Relaxed structures from a DFT study of these cases:
- a single Ru adatom on bare α-Al2O3(0001)
- a 2-atom Ru cluster on bare α-Al2O3(0001)
- a 3-atom Ru cluster on bare α-Al2O3(0001)
- a 4-atom Ru cluster on bare α-Al2O3(0001)
- a 5-atom Ru cluster on bare α-Al2O3(0001)
- a 6-atom Ru cluster on bare α-Al2O3(0001)

They can include metastable forms and reference structures, such as a clean host or a free molecule. Learned potentials proposed many of the starting structures, and made any amorphous part.

A slab (Al56O84Ru4, net moment 4 μB), relaxed in PBEsol with the first 35 atoms held:
144
Lattice="12.5758 0 0 -6.2879 10.891 0 0 0 25.3" pbc="T T F"
Al 0.001 0 2
Al 8.085 1.556 2
Al 3.594 3.112 2
Al -0.897 4.668 2
Al 7.187 6.224 2
Al 2.696 7.78 2
Al -1.796 9.336 2
O 11.002 0.59 2.137
O 1.299 1.069 2.137
O 3.871 1.453 2.137
O 6.511 2.146 2.137
O 9.383 2.625 2.137
O -0.621 3.009 2.137
O 2.019 3.702 2.137
O 4.892 4.181 2.137
O 7.464 4.565 2.137
O -2.472 5.258 2.137
O 0.401 5.737 2.137
O 2.972 6.121 2.137
O 5.612 6.814 2.137
O -4.091 7.293 2.137
O -1.519 7.677 2.137
O 1.121 8.369 2.137
O 3.994 8.848 2.137
O 6.565 9.233 2.137
O -3.37 9.925 2.137
O -0.498 10.404 2.137
O 2.074 10.789 2.137
Al 5.39 1.038 3.002
Al 0.899 2.593 3.002
Al 8.984 4.149 3.002
Al 4.492 5.705 3.002
Al 0.001 7.261 3.002
Al -4.49 8.817 3.002
Al 3.594 10.373 3.002
Al 2.696 0.521 3.301
Al 10.785 2.07 3.29
Al 6.282 3.631 3.294
Al 1.799 5.183 3.297
Al -2.693 6.746 3.297
Al 5.39 8.303 3.297
Al 0.898 9.851 3.289
O 4.269 0.063 4.287
O 6.78 0.554 4.269
O 9.6 0.949 4.277
O -0.213 1.625 4.286
O 2.295 2.119 4.285
O 5.104 2.493 4.287
O 7.874 3.182 4.28
O 10.386 3.677 4.292
O 0.615 4.049 4.29
O 3.388 4.73 4.293
O 5.919 5.223 4.316
O 8.687 5.602 4.306
O -1.126 6.276 4.309
O 1.4 6.773 4.288
O 4.22 7.147 4.288
O 6.968 7.854 4.293
O -3.089 8.332 4.301
O -0.293 8.697 4.286
O 2.481 9.391 4.282
O 4.997 9.899 4.294
O -4.777 10.271 4.301
Al 8.067 1.548 5.134
Al 0.002 0.016 5.207
Al 3.591 3.107 5.197
Al -0.882 4.65 5.208
Al 7.188 6.265 5.206
Al 2.71 7.767 5.174
Al -1.802 9.336 5.19
Al 8.989 4.145 5.532
Al 5.369 1.047 5.629
Al 0.908 2.588 5.606
Al 4.504 5.692 5.611
Al -0.013 7.242 5.589
Al -4.497 8.838 5.617
Al 3.623 10.369 5.619
O 8.365 0.125 6.399
O -0.689 10.27 6.436
O 11.185 0.5 6.481
O 1.113 0.983 6.517
O 3.853 1.672 6.471
O 6.705 2.041 6.455
O 9.201 2.571 6.52
O -0.602 3.218 6.497
O 2.191 3.594 6.501
O 4.721 4.08 6.512
O -2.348 5.125 6.54
O 0.203 5.641 6.507
O 2.987 6.321 6.495
O 5.805 6.679 6.52
O 8.294 7.207 6.501
O 1.287 8.242 6.468
O 3.803 8.73 6.476
O 6.561 9.444 6.516
O -3.193 9.815 6.513
O 7.564 4.686 6.627
O -1.476 7.883 6.559
Al 0.916 9.856 7.287
Al 2.713 0.531 7.534
Al 10.785 2.058 7.523
Al 1.807 5.178 7.504
Al 5.365 8.338 7.544
Al 6.255 3.567 7.561
Al -2.704 6.775 7.552
Al 8.072 1.511 7.687
Al 3.611 3.08 7.799
Al -0.903 4.653 7.82
Al 7.175 6.244 7.837
Al 2.712 7.798 7.771
Al -1.781 9.403 7.815
Al 6.249 10.888 7.813
Al 8.95 4.17 8.235
O 6.847 0.399 8.448
O 9.566 1.102 8.619
O 5.119 2.641 8.65
O 10.515 3.544 8.618
O 1.59 6.687 8.639
O 2.29 9.38 8.554
O 4.127 0.026 8.651
O -0.425 1.526 8.685
O 2.475 2.003 8.679
O 7.725 2.999 8.71
O 0.626 4.264 8.671
O 3.189 4.621 8.657
O 6.073 5.09 8.679
O 8.71 5.827 8.654
O -1.309 6.188 8.672
Al -0.002 7.25 8.726
O 4.208 7.37 8.67
O 6.77 7.774 8.684
O -2.892 8.263 8.682
O -0.228 8.955 8.738
O 5.092 9.811 8.663
O -4.781 10.497 8.673
Al 0.892 2.592 8.765
Al 4.491 5.696 8.769
Al -4.485 8.837 8.802
Al 5.374 1.058 9.348
Al 3.587 10.393 9.339
Ru 1.036 10.2 10.175
Ru 8.256 1.65 10.553
Ru 6.412 1.004 11.675
Ru 2.625 10.589 11.708

A slab (Al56O84Ru4, net moment 4 μB), relaxed in rev-vdW-DF2 with the first 35 atoms held:
144
Lattice="12.5758 0 0 -6.2879 10.891 0 0 0 25.3" pbc="T T F"
Al 0.001 0 2
Al 8.085 1.556 2
Al 3.594 3.112 2
Al -0.897 4.668 2
Al 7.187 6.224 2
Al 2.696 7.78 2
Al -1.796 9.336 2
O 11.002 0.59 2.137
O 1.299 1.069 2.137
O 3.871 1.453 2.137
O 6.511 2.146 2.137
O 9.383 2.625 2.137
O -0.621 3.009 2.137
O 2.019 3.702 2.137
O 4.892 4.181 2.137
O 7.464 4.565 2.137
O -2.472 5.258 2.137
O 0.401 5.737 2.137
O 2.972 6.121 2.137
O 5.612 6.814 2.137
O -4.091 7.293 2.137
O -1.519 7.677 2.137
O 1.121 8.369 2.137
O 3.994 8.848 2.137
O 6.565 9.233 2.137
O -3.37 9.925 2.137
O -0.498 10.404 2.137
O 2.074 10.789 2.137
Al 5.39 1.038 3.002
Al 0.899 2.593 3.002
Al 8.984 4.149 3.002
Al 4.492 5.705 3.002
Al 0.001 7.261 3.002
Al -4.49 8.817 3.002
Al 3.594 10.373 3.002
Al 2.696 0.521 3.308
Al 10.785 2.07 3.299
Al 6.283 3.632 3.303
Al 1.799 5.183 3.305
Al -2.692 6.746 3.306
Al 5.39 8.303 3.304
Al 0.898 9.85 3.297
O 4.269 0.062 4.297
O 6.782 0.554 4.28
O 9.599 0.95 4.288
O -0.214 1.623 4.296
O 2.297 2.118 4.296
O 5.105 2.494 4.297
O 7.872 3.181 4.293
O 10.386 3.677 4.303
O 0.616 4.048 4.298
O 3.387 4.73 4.302
O 5.919 5.222 4.326
O 8.687 5.601 4.318
O -1.127 6.275 4.318
O 1.401 6.773 4.298
O 4.219 7.149 4.299
O 6.967 7.854 4.301
O -3.09 8.332 4.308
O -0.293 8.7 4.294
O 2.481 9.391 4.291
O 4.998 9.899 4.303
O -4.777 10.272 4.308
Al 8.068 1.548 5.15
Al 0.003 0.014 5.216
Al 3.591 3.108 5.207
Al -0.879 4.65 5.217
Al 7.187 6.266 5.215
Al 2.706 7.768 5.186
Al -1.803 9.334 5.201
Al 5.369 1.045 5.641
Al 0.908 2.587 5.626
Al 8.989 4.147 5.555
Al 4.502 5.694 5.631
Al -0.014 7.243 5.614
Al -4.496 8.837 5.635
Al 3.623 10.368 5.633
O 8.365 0.122 6.423
O 11.186 0.499 6.501
O 1.116 0.976 6.533
O 3.854 1.669 6.491
O 6.702 2.038 6.48
O 9.201 2.568 6.541
O -0.607 3.215 6.513
O 2.194 3.596 6.519
O 4.722 4.078 6.525
O 0.206 5.634 6.522
O 2.982 6.323 6.514
O 5.806 6.684 6.536
O 8.295 7.203 6.516
O 1.29 8.246 6.485
O 3.805 8.732 6.498
O 6.56 9.442 6.531
O -3.193 9.818 6.527
O -0.685 10.271 6.46
O 7.558 4.685 6.65
O -2.343 5.131 6.56
O -1.49 7.887 6.564
Al 0.916 9.854 7.314
Al 2.711 0.528 7.547
Al 10.786 2.056 7.541
Al 1.805 5.18 7.518
Al 6.25 3.571 7.573
Al -2.701 6.778 7.562
Al 5.368 8.334 7.557
Al 8.076 1.509 7.715
Al 3.606 3.085 7.817
Al -0.897 4.656 7.834
Al 2.708 7.797 7.793
Al -1.783 9.395 7.829
Al 6.256 10.886 7.831
Al 7.175 6.245 7.854
Al 8.948 4.17 8.308
O 6.853 0.399 8.495
O 9.57 1.096 8.644
O 10.522 3.548 8.647
O 2.294 9.379 8.589
O 4.127 0.021 8.672
O -0.417 1.525 8.713
O 2.471 2.007 8.706
O 5.115 2.643 8.673
O 7.72 2.995 8.744
O 0.626 4.261 8.701
O 3.192 4.626 8.685
O 6.069 5.096 8.709
O 8.71 5.833 8.684
O -1.299 6.192 8.697
O 1.586 6.689 8.674
O 4.207 7.366 8.698
O 6.776 7.773 8.713
O -2.896 8.264 8.709
O 5.1 9.808 8.686
O -4.779 10.49 8.702
O -0.234 8.945 8.768
Al 0.892 2.593 8.87
Al 4.49 5.698 8.872
Al 0.003 7.246 8.888
Al -4.485 8.834 8.896
Al 5.364 1.06 9.366
Al 3.597 10.39 9.359
Ru 1.034 10.204 10.234
Ru 8.244 1.672 10.648
Ru 6.365 0.992 11.731
Ru 2.67 10.605 11.759

A slab (Al56O84Ru4, net moment 8 μB), relaxed in PBEsol with the first 35 atoms held:
144
Lattice="12.5758 0 0 -6.2879 10.891 0 0 0 25.3" pbc="T T F"
Al 0.001 0 2
Al 8.085 1.556 2
Al 3.594 3.112 2
Al -0.897 4.668 2
Al 7.187 6.224 2
Al 2.696 7.78 2
Al -1.796 9.336 2
O 11.002 0.59 2.137
O 1.299 1.069 2.137
O 3.871 1.453 2.137
O 6.511 2.146 2.137
O 9.383 2.625 2.137
O -0.621 3.009 2.137
O 2.019 3.702 2.137
O 4.892 4.181 2.137
O 7.464 4.565 2.137
O -2.472 5.258 2.137
O 0.401 5.737 2.137
O 2.972 6.121 2.137
O 5.612 6.814 2.137
O -4.091 7.293 2.137
O -1.519 7.677 2.137
O 1.121 8.369 2.137
O 3.994 8.848 2.137
O 6.565 9.233 2.137
O -3.37 9.925 2.137
O -0.498 10.404 2.137
O 2.074 10.789 2.137
Al 5.39 1.038 3.002
Al 0.899 2.593 3.002
Al 8.984 4.149 3.002
Al 4.492 5.705 3.002
Al 0.001 7.261 3.002
Al -4.49 8.817 3.002
Al 3.594 10.373 3.002
Al 2.698 0.52 3.291
Al 10.778 2.076 3.292
Al 6.289 3.631 3.295
Al 1.796 5.186 3.298
Al -2.694 6.744 3.298
Al 5.391 8.296 3.291
Al 0.9 9.853 3.298
O 4.281 0.066 4.291
O 6.787 0.559 4.29
O 9.591 0.936 4.29
O -0.216 1.629 4.272
O 2.304 2.118 4.287
O 5.106 2.494 4.292
O 7.866 3.173 4.295
O 10.379 3.674 4.292
O 0.613 4.051 4.294
O 3.381 4.735 4.287
O 5.897 5.225 4.293
O 8.7 5.597 4.29
O -1.116 6.287 4.305
O 1.4 6.781 4.303
O 4.206 7.152 4.29
O 6.972 7.838 4.288
O -3.086 8.336 4.296
O -0.286 8.714 4.305
O 2.474 9.398 4.294
O 4.987 9.89 4.272
O -4.768 10.264 4.271
Al 0.002 0.002 5.116
Al 8.079 1.55 5.191
Al 3.593 3.12 5.186
Al -0.901 4.665 5.199
Al 7.195 6.221 5.188
Al 2.698 7.777 5.196
Al -1.797 9.341 5.2
Al 5.398 1.038 5.59
Al 0.904 2.606 5.618
Al 8.981 4.154 5.59
Al 4.489 5.699 5.59
Al -0.001 7.261 5.61
Al -4.48 8.808 5.616
Al 3.581 10.369 5.617
O 11.188 0.492 6.444
O 1.121 0.955 6.439
O 6.559 9.442 6.442
O 8.362 0.117 6.491
O 3.891 1.662 6.494
O 6.678 2.029 6.51
O 9.195 2.535 6.501
O -0.626 3.221 6.476
O 2.213 3.599 6.48
O 4.711 4.096 6.506
O 7.483 4.765 6.51
O -2.316 5.131 6.533
O 0.215 5.641 6.521
O 2.999 6.321 6.525
O 5.785 6.693 6.494
O 8.296 7.181 6.488
O -1.514 7.884 6.524
O 1.293 8.259 6.519
O 3.811 8.736 6.471
O -3.186 9.826 6.48
O -0.687 10.331 6.532
Al 2.7 0.539 7.431
Al 10.768 2.072 7.427
Al 5.396 8.286 7.419
Al 6.291 3.629 7.51
Al 1.794 5.166 7.526
Al -2.711 6.756 7.531
Al 0.916 9.86 7.528
Al -6.286 10.888 7.636
Al 8.104 1.532 7.798
Al 3.573 3.114 7.785
Al -0.877 4.64 7.808
Al 7.196 6.245 7.789
Al 2.707 7.806 7.801
Al -1.832 9.335 7.808
O -0.376 1.536 8.557
O 2.44 1.989 8.62
O 6.777 7.79 8.634
O 5.159 9.782 8.557
O -4.769 10.477 8.575
O 6.98 0.443 8.684
Al 5.389 1.033 8.689
O 9.653 1.115 8.651
O 5.104 2.704 8.651
O 7.69 3.066 8.655
O -2.003 3.516 8.676
O 0.637 4.202 8.669
Al 8.991 4.153 8.682
O 3.185 4.627 8.68
O 6.079 5.122 8.653
Al 4.489 5.71 8.702
O 8.701 5.825 8.683
O -1.307 6.179 8.67
O 1.59 6.67 8.666
Al 0 7.26 8.735
O 4.242 7.396 8.671
O -2.974 8.248 8.677
O -0.288 8.932 8.67
O 2.328 9.336 8.664
O -2.239 10.869 8.681
Al 0.93 2.587 9.216
Al -4.524 8.817 9.182
Al 3.597 10.376 9.205
Ru 11.794 1.157 10.572
Ru 5.592 9.499 10.634
Ru 1.41 0.096 10.659
Ru 12.534 0.003 12.541

A slab (Al56O84Ru4, net moment 8 μB), relaxed in rev-vdW-DF2 with the first 35 atoms held:
144
Lattice="12.5758 0 0 -6.2879 10.891 0 0 0 25.3" pbc="T T F"
Al 0.001 0 2
Al 8.085 1.556 2
Al 3.594 3.112 2
Al -0.897 4.668 2
Al 7.187 6.224 2
Al 2.696 7.78 2
Al -1.796 9.336 2
O 11.002 0.59 2.137
O 1.299 1.069 2.137
O 3.871 1.453 2.137
O 6.511 2.146 2.137
O 9.383 2.625 2.137
O -0.621 3.009 2.137
O 2.019 3.702 2.137
O 4.892 4.181 2.137
O 7.464 4.565 2.137
O -2.472 5.258 2.137
O 0.401 5.737 2.137
O 2.972 6.121 2.137
O 5.612 6.814 2.137
O -4.091 7.293 2.137
O -1.519 7.677 2.137
O 1.121 8.369 2.137
O 3.994 8.848 2.137
O 6.565 9.233 2.137
O -3.37 9.925 2.137
O -0.498 10.404 2.137
O 2.074 10.789 2.137
Al 5.39 1.038 3.002
Al 0.899 2.593 3.002
Al 8.984 4.149 3.002
Al 4.492 5.705 3.002
Al 0.001 7.261 3.002
Al -4.49 8.817 3.002
Al 3.594 10.373 3.002
Al 2.698 0.52 3.299
Al 10.778 2.076 3.299
Al 6.289 3.631 3.304
Al 1.796 5.186 3.306
Al -2.693 6.744 3.306
Al 5.391 8.295 3.299
Al 0.899 9.853 3.306
O 4.279 0.065 4.302
O 6.789 0.558 4.301
O 9.592 0.937 4.3
O -0.217 1.627 4.282
O 2.304 2.117 4.297
O 5.106 2.493 4.302
O 7.867 3.174 4.305
O 10.381 3.673 4.302
O 0.613 4.051 4.303
O 3.379 4.734 4.298
O 5.896 5.225 4.302
O 8.7 5.599 4.3
O -1.117 6.287 4.313
O 1.401 6.781 4.311
O 4.205 7.154 4.3
O 6.971 7.839 4.298
O -3.085 8.336 4.305
O -0.286 8.715 4.312
O 2.474 9.397 4.303
O 4.99 9.89 4.283
O -4.769 10.267 4.282
Al 0.002 0.001 5.131
Al 8.08 1.552 5.203
Al 3.594 3.118 5.198
Al -0.9 4.666 5.21
Al 7.193 6.221 5.199
Al 2.697 7.777 5.207
Al -1.796 9.34 5.211
Al 5.398 1.038 5.612
Al 0.904 2.607 5.633
Al 8.981 4.154 5.612
Al 4.488 5.699 5.612
Al -0.002 7.261 5.629
Al -4.48 8.808 5.632
Al 3.581 10.369 5.632
O 8.361 0.114 6.51
O 11.186 0.49 6.468
O 1.12 0.958 6.463
O 3.886 1.661 6.512
O 6.682 2.033 6.526
O 9.199 2.531 6.519
O -0.627 3.218 6.498
O 2.21 3.6 6.501
O 4.713 4.09 6.522
O 7.477 4.767 6.526
O -2.31 5.136 6.547
O 0.217 5.638 6.536
O 2.992 6.324 6.541
O 5.786 6.698 6.512
O 8.299 7.182 6.508
O -1.517 7.884 6.538
O 1.294 8.261 6.533
O 3.814 8.737 6.493
O 6.561 9.442 6.465
O -3.189 9.828 6.502
O -0.685 10.323 6.546
Al 10.768 2.072 7.45
Al 5.396 8.287 7.443
Al 2.699 0.539 7.454
Al 6.291 3.629 7.524
Al 1.794 5.17 7.54
Al -2.707 6.754 7.544
Al 0.912 9.858 7.542
Al -6.286 10.888 7.664
Al 8.103 1.534 7.817
Al 3.575 3.114 7.805
Al -0.878 4.643 7.827
Al 7.195 6.244 7.81
Al 2.704 7.804 7.82
Al -1.828 9.333 7.827
O -0.371 1.536 8.592
O 2.442 1.993 8.65
O 5.155 9.787 8.591
O -4.772 10.471 8.61
O 6.976 0.446 8.711
O 9.648 1.113 8.68
O 5.104 2.701 8.682
O 7.691 3.067 8.686
O -2.004 3.522 8.709
O 0.636 4.205 8.693
O 3.19 4.629 8.706
O 6.076 5.124 8.684
O 8.701 5.82 8.709
O -1.302 6.18 8.7
O 1.586 6.674 8.697
O 4.237 7.391 8.703
O 6.782 7.788 8.663
O -2.969 8.246 8.7
O -0.288 8.927 8.7
O 2.325 9.333 8.687
O -2.233 10.866 8.714
Al 5.387 1.034 8.806
Al 8.99 4.151 8.799
Al 4.491 5.711 8.815
Al 0.001 7.26 8.845
Al 0.933 2.595 9.243
Al -4.517 8.811 9.212
Al 3.588 10.374 9.234
Ru 11.808 1.176 10.634
Ru 1.428 0.077 10.725
Ru 5.564 9.488 10.699
Ru 12.533 0.004 12.623

A slab (Al56O84Ru5, net moment 2 μB), relaxed in r2SCAN+rVV10 with the first 35 atoms held:
145
Lattice="12.5758 0 0 -6.2879 10.891 0 0 0 25.3" pbc="T T F"
Al 0.001 0 2
Al 8.085 1.556 2
Al 3.594 3.112 2
Al -0.897 4.668 2
Al 7.187 6.224 2
Al 2.696 7.78 2
Al -1.796 9.336 2
O 11.002 0.59 2.137
O 1.299 1.069 2.137
O 3.871 1.453 2.137
O 6.511 2.146 2.137
O 9.383 2.625 2.137
O -0.621 3.009 2.137
O 2.019 3.702 2.137
O 4.892 4.181 2.137
O 7.464 4.565 2.137
O -2.472 5.258 2.137
O 0.401 5.737 2.137
O 2.972 6.121 2.137
O 5.612 6.814 2.137
O -4.091 7.293 2.137
O -1.519 7.677 2.137
O 1.121 8.369 2.137
O 3.994 8.848 2.137
O 6.565 9.233 2.137
O -3.37 9.925 2.137
O -0.498 10.404 2.137
O 2.074 10.789 2.137
Al 5.39 1.038 3.002
Al 0.899 2.593 3.002
Al 8.984 4.149 3.002
Al 4.492 5.705 3.002
Al 0.001 7.261 3.002
Al -4.49 8.817 3.002
Al 3.594 10.373 3.002
Al 2.697 0.522 3.287
Al 10.78 2.074 3.278
Al 6.288 3.63 3.286
Al 1.8 5.188 3.282
Al -2.694 6.743 3.279
Al 5.388 8.298 3.284
Al 0.899 9.852 3.285
O 4.268 0.059 4.3
O 6.789 0.557 4.291
O 9.592 0.927 4.28
O -0.214 1.615 4.28
O 2.304 2.115 4.29
O 5.1 2.486 4.292
O 7.863 3.174 4.283
O 10.381 3.668 4.262
O 0.619 4.04 4.263
O 3.382 4.732 4.282
O 5.889 5.228 4.279
O 8.69 5.606 4.281
O -1.115 6.292 4.265
O 1.406 6.786 4.277
O 4.206 7.16 4.283
O 6.971 7.843 4.285
O -3.095 8.349 4.284
O -0.284 8.717 4.279
O 2.487 9.4 4.278
O 5.002 9.895 4.283
O -4.774 10.268 4.287
Al -0.891 4.668 5.116
Al 0.008 0.003 5.172
Al 8.082 1.551 5.179
Al 3.594 3.121 5.189
Al 7.174 6.218 5.172
Al 2.694 7.781 5.18
Al -1.788 9.332 5.183
Al 5.385 1.04 5.6
Al 0.917 2.595 5.606
Al 8.965 4.145 5.597
Al 4.492 5.706 5.588
Al 0.017 7.268 5.611
Al -4.495 8.822 5.57
Al 3.585 10.36 5.574
O 9.195 2.51 6.438
O -0.62 3.224 6.434
O -2.286 5.136 6.421
O 0.223 5.615 6.425
O -1.53 7.902 6.438
O 8.393 0.103 6.512
O 11.175 0.473 6.466
O 1.103 0.967 6.481
O 3.87 1.659 6.503
O 6.686 2.035 6.492
O 2.2 3.606 6.478
O 4.71 4.095 6.497
O 7.467 4.793 6.472
O 2.988 6.333 6.476
O 5.789 6.702 6.48
O 8.31 7.209 6.482
O 1.317 8.271 6.453
O 3.817 8.764 6.488
O 6.588 9.435 6.495
O -0.692 10.31 6.494
O -3.233 9.777 6.559
Al 10.771 2.075 7.328
Al -2.671 6.722 7.333
Al 2.683 0.543 7.516
Al 6.306 3.638 7.501
Al 1.793 5.218 7.46
Al 5.385 8.294 7.482
Al 0.892 9.829 7.502
Al -0.888 4.683 7.652
Al 0.006 0.024 7.76
Al 8.09 1.588 7.777
Al 3.569 3.122 7.779
Al 7.202 6.205 7.761
Al 2.664 7.775 7.769
Al -1.761 9.306 7.792
O 10.506 3.55 8.52
O -1.264 6.244 8.479
O 6.974 0.456 8.634
O 9.642 1.171 8.641
O -0.413 1.585 8.595
O 2.428 2.033 8.647
O 5.107 2.698 8.635
O 7.724 3.121 8.617
O 0.603 4.267 8.617
O 3.178 4.651 8.641
O 6.076 5.125 8.648
O 8.762 5.771 8.596
O 1.525 6.677 8.583
O 4.209 7.368 8.622
O 6.808 7.743 8.61
Al -4.483 8.842 8.612
O -0.254 8.86 8.608
O 2.293 9.301 8.643
O 5.173 9.803 8.617
O -2.194 10.846 8.644
O -2.905 8.17 8.695
Al 3.587 10.376 8.706
O -4.782 10.504 8.654
Al 5.391 1.036 8.77
Al 4.491 5.71 8.764
Al 0.897 2.615 9.15
Al 8.955 4.141 9.278
Al 0.028 7.259 9.255
Ru -1.445 2.754 10.284
Ru -2.491 6.445 10.341
Ru -0.165 4.617 10.766
Ru -2.573 4.473 11.585
Ru -0.605 6.781 11.662

A slab (Al56O84Ru5), relaxed in r2SCAN+rVV10 with the first 35 atoms held:
145
Lattice="12.5758 0 0 -6.2879 10.891 0 0 0 25.3" pbc="T T F"
Al 0.001 0 2
Al 8.085 1.556 2
Al 3.594 3.112 2
Al -0.897 4.668 2
Al 7.187 6.224 2
Al 2.696 7.78 2
Al -1.796 9.336 2
O 11.002 0.59 2.137
O 1.299 1.069 2.137
O 3.871 1.453 2.137
O 6.511 2.146 2.137
O 9.383 2.625 2.137
O -0.621 3.009 2.137
O 2.019 3.702 2.137
O 4.892 4.181 2.137
O 7.464 4.565 2.137
O -2.472 5.258 2.137
O 0.401 5.737 2.137
O 2.972 6.121 2.137
O 5.612 6.814 2.137
O -4.091 7.293 2.137
O -1.519 7.677 2.137
O 1.121 8.369 2.137
O 3.994 8.848 2.137
O 6.565 9.233 2.137
O -3.37 9.925 2.137
O -0.498 10.404 2.137
O 2.074 10.789 2.137
Al 5.39 1.038 3.002
Al 0.899 2.593 3.002
Al 8.984 4.149 3.002
Al 4.492 5.705 3.002
Al 0.001 7.261 3.002
Al -4.49 8.817 3.002
Al 3.594 10.373 3.002
Al 2.697 0.516 3.284
Al 10.774 2.073 3.278
Al 6.293 3.63 3.283
Al 1.8 5.191 3.282
Al -2.697 6.745 3.277
Al 5.387 8.298 3.285
Al 0.9 9.853 3.286
O 4.272 0.068 4.286
O 6.793 0.563 4.287
O 9.596 0.927 4.275
O -0.209 1.613 4.283
O 2.304 2.127 4.298
O 5.112 2.488 4.283
O 7.872 3.172 4.283
O 10.397 3.662 4.269
O 0.614 4.037 4.272
O 3.363 4.711 4.307
O 5.879 5.222 4.282
O 8.688 5.602 4.272
O -1.11 6.295 4.261
O 1.405 6.782 4.279
O 4.198 7.148 4.285
O 6.965 7.846 4.28
O -3.1 8.354 4.274
O -0.283 8.72 4.274
O 2.485 9.398 4.276
O 4.995 9.892 4.279
O -4.783 10.284 4.296
Al -0.894 4.685 5.128
Al 8.096 1.548 5.188
Al 3.628 3.093 5.192
Al 7.172 6.219 5.166
Al 2.692 7.784 5.184
Al -1.792 9.343 5.171
Al 6.265 10.884 5.193
Al 0.894 2.588 5.522
Al 5.408 1.036 5.598
Al 8.969 4.127 5.603
Al 4.477 5.704 5.596
Al 0.017 7.273 5.61
Al -4.499 8.838 5.581
Al 3.584 10.367 5.588
O -2.281 5.145 6.386
O 0.214 5.619 6.441
O -1.537 7.915 6.411
O 8.376 0.101 6.491
O 11.172 0.468 6.476
O 1.119 1.022 6.521
O 3.888 1.668 6.48
O 6.692 2.044 6.491
O 9.207 2.505 6.454
O -0.569 3.194 6.502
O 4.677 4.084 6.501
O 7.466 4.792 6.469
O 2.969 6.321 6.492
O 5.782 6.7 6.48
O 8.294 7.206 6.452
O 1.315 8.27 6.455
O 3.812 8.752 6.482
O 6.575 9.453 6.483
O -3.205 9.799 6.516
O -0.682 10.311 6.483
O 2.074 3.556 6.611
Al -2.694 6.743 7.273
Al 2.722 0.508 7.52
Al 10.76 2.072 7.49
Al 6.329 3.634 7.512
Al 1.76 5.245 7.531
Al 5.384 8.293 7.479
Al 0.898 9.839 7.495
Al -0.937 4.693 7.672
Al 12.57 0.001 7.793
Al 8.097 1.587 7.778
Al 3.611 3.111 7.81
Al 7.204 6.206 7.756
Al 2.664 7.78 7.772
Al -1.763 9.303 7.773
Al 0.924 2.614 8.244
O -1.275 6.315 8.404
O -2.051 3.593 8.546
O 6.979 0.455 8.633
O 9.61 1.146 8.647
O -0.389 1.557 8.586
O 2.479 1.993 8.621
O 5.138 2.691 8.647
O 7.741 3.126 8.621
O 3.176 4.648 8.647
O 6.074 5.124 8.636
O 8.783 5.782 8.561
O 1.52 6.697 8.619
O 4.206 7.365 8.624
O 6.804 7.734 8.613
O -0.257 8.877 8.6
O 2.297 9.304 8.641
O 5.168 9.775 8.637
O -4.763 10.461 8.635
O -2.174 10.832 8.642
O 0.521 4.257 8.701
O -2.908 8.174 8.68
Al 5.402 1.026 8.794
Al 4.489 5.708 8.768
Al -4.488 8.811 8.81
Al 3.593 10.374 8.763
Al 9.008 4.138 9.248
Al 0.01 7.287 9.249
Ru -2.393 6.329 10.174
Ru -0.813 4.481 10.68
Ru 9.749 4.417 11.742
Ru -0.35 6.468 11.684
Ru -2.434 6.493 12.63
